Relaxed surfaces of AgZn2AlSe4 (I-42m)

Miller indices refer to the conventional cell with roughly a = 5.8 Å, c = 11.2 Å. A slab's termination, or an adsorbate's site, needn't be the most stable one. Unless it was free, the lattice is the bulk crystal's, which may come from another functional.

A (110) slab (3 Ag, 3 Al, 12 Se and 6 Zn atoms), relaxed in r2SCAN with the first 8 atoms held:
24
Lattice="6.9483 0 0 -2.087 6.6274 0 0 0 24.815" pbc="T T F"
Se 5.786 0.852 11.31
Zn 3.474 0 11.451
Zn -1.043 3.314 11.451
Se 1.269 4.166 11.592
Ag 0 0 13.505
Se 2.461 0.918 13.505
Al 2.431 3.314 13.505
Se 4.725 4.005 13.505
Se 1.2 4.216 6.814
Se 5.866 0.794 7.411
Zn -0.639 3.189 7.87
Zn 1.627 6.279 7.87
Ag 2.159 3.513 9.129
Se 2.281 0.801 9.449
Se 4.782 4.211 9.449
Al -2.074 6.618 9.375
Se 1.236 4.19 15.376
Zn 3.432 0.023 15.613
Zn 5.87 3.347 15.613
Se 5.765 0.868 15.728
Ag 2.76 3.072 17.122
Al -1.719 6.357 17.062
Se 2.393 0.604 17.735
Se 5.004 4.164 17.735

A (001) slab (3 Ag, 3 Al, 12 Se and 6 Zn atoms), relaxed in r2SCAN:
24
Lattice="5.8118 0 0 0 5.8118 0 0 0 31.2079" pbc="T T F"
Se 1.436 1.161 8.482
Zn 0 2.906 8.525
Se 4.376 4.65 8.482
Ag 2.906 2.906 9.86
Al 0 0 10.016
Se 4.451 1.384 11.436
Se 1.361 4.428 11.436
Zn 2.906 0 12.786
Zn 0 2.906 12.816
Se 1.555 1.547 14.164
Se 4.257 4.265 14.164
Ag 0 0 15.604
Al 2.906 2.906 15.604
Se 4.257 1.547 17.044
Se 1.555 4.265 17.044
Zn 2.906 0 18.422
Zn 0 2.906 18.392
Se 1.361 1.384 19.772
Se 4.451 4.428 19.772
Al 0 0 21.191
Ag 2.906 2.906 21.348
Se 4.376 1.161 22.726
Zn 0 2.906 22.683
Se 1.436 4.65 22.726

A (102) slab (6 Ag, 6 Al, 24 Se and 12 Zn atoms), relaxed in r2SCAN:
48
Lattice="5.8118 0 0 0 16.1452 0 0 0 24.6806" pbc="T T F"
Se 1.058 6.082 6.76
Se 1.69 2.202 7.014
Se 1.561 13.886 7.279
Se 1.443 9.933 7.373
Ag 0.449 0.08 7.715
Zn 0.348 3.967 7.764
Al 0.331 7.939 7.902
Zn 0.334 12.015 8.02
Ag 2.568 5.969 8.9
Zn 2.763 1.902 9.125
Se 4.318 3.925 9.337
Se 4.169 12.04 9.342
Al 2.819 14.074 9.263
Se 4.207 16.028 9.342
Se 4.353 7.971 9.415
Zn 2.896 9.971 9.367
Se 1.28 1.928 11.169
Al 5.716 3.883 11.282
Se 1.311 5.855 11.294
Se 1.519 14.101 11.298
Zn 5.727 16 11.295
Se 1.492 9.81 11.399
Ag 5.787 11.985 11.434
Zn 5.751 7.894 11.486
Ag 2.881 1.773 13.246
Zn 2.845 5.863 13.195
Se 4.398 3.948 13.282
Se 4.217 7.903 13.387
Al 2.81 9.874 13.399
Zn 2.821 13.902 13.386
Se 4.425 15.802 13.383
Se 4.185 11.829 13.511
Se 1.263 1.717 15.339
Zn 5.802 3.787 15.313
Se 1.448 5.786 15.266
Se 1.412 9.832 15.344
Se 1.301 13.875 15.339
Al 5.725 15.829 15.418
Zn 5.669 11.856 15.556
Ag 5.474 7.789 15.78
Zn 3.24 1.742 16.66
Al 3.237 5.819 16.779
Zn 3.254 9.79 16.917
Ag 3.355 13.677 16.965
Se 4.349 3.824 17.308
Se 4.467 16.017 17.401
Se 4.596 11.555 17.667
Se 3.964 7.675 17.921

A (101) slab (6 Ag, 6 Al, 24 Se and 12 Zn atoms), relaxed in r2SCAN:
48
Lattice="5.8118 0 0 0 12.6228 0 0 0 29.8775" pbc="T T F"
Se 4.379 4.533 7.842
Se 1.736 10.457 7.802
Ag 0.065 12.219 8.07
Zn 3.146 3.018 9.045
Se 1.483 6.791 9.098
Zn 0.381 8.898 9.075
Se 4.075 0.701 9.31
Al 5.707 5.079 9.667
Al 2.84 11.291 9.746
Se 1.166 3.094 10.337
Se 4.202 9.376 10.332
Zn 2.861 7.346 11.029
Zn 5.758 1.093 11.123
Se 4.483 5.647 11.669
Se 1.515 11.908 11.659
Ag 2.867 3.665 12.244
Ag 5.774 9.893 12.364
Se 4.403 1.667 13.096
Se 1.552 7.935 13.058
Zn 5.808 6.124 13.676
Zn 2.879 12.438 13.661
Se 1.36 4.187 14.373
Se 4.228 10.511 14.399
Al 5.795 2.313 14.948
Al 2.889 8.594 14.93
Se 1.322 0.395 15.478
Se 4.266 6.72 15.505
Zn 2.902 4.783 16.202
Zn 5.785 11.091 16.217
Se 4.458 2.971 16.819
Se 1.497 9.239 16.782
Ag 2.868 1.013 17.514
Ag 5.773 7.242 17.634
Se 1.577 5.259 18.209
Se 4.421 11.622 18.218
Zn 5.767 3.561 18.849
Zn 2.852 9.813 18.754
Se 1.296 1.53 19.546
Se 4.072 7.813 19.541
Al 5.746 12.238 20.132
Al 2.801 5.828 20.21
Se 1.169 10.205 20.568
Zn 3.287 2.009 20.803
Se 4.389 4.116 20.78
Zn 0.24 7.888 20.832
Ag 2.971 11.311 21.807
Se 1.473 6.373 22.036
Se 4.642 0.45 22.075
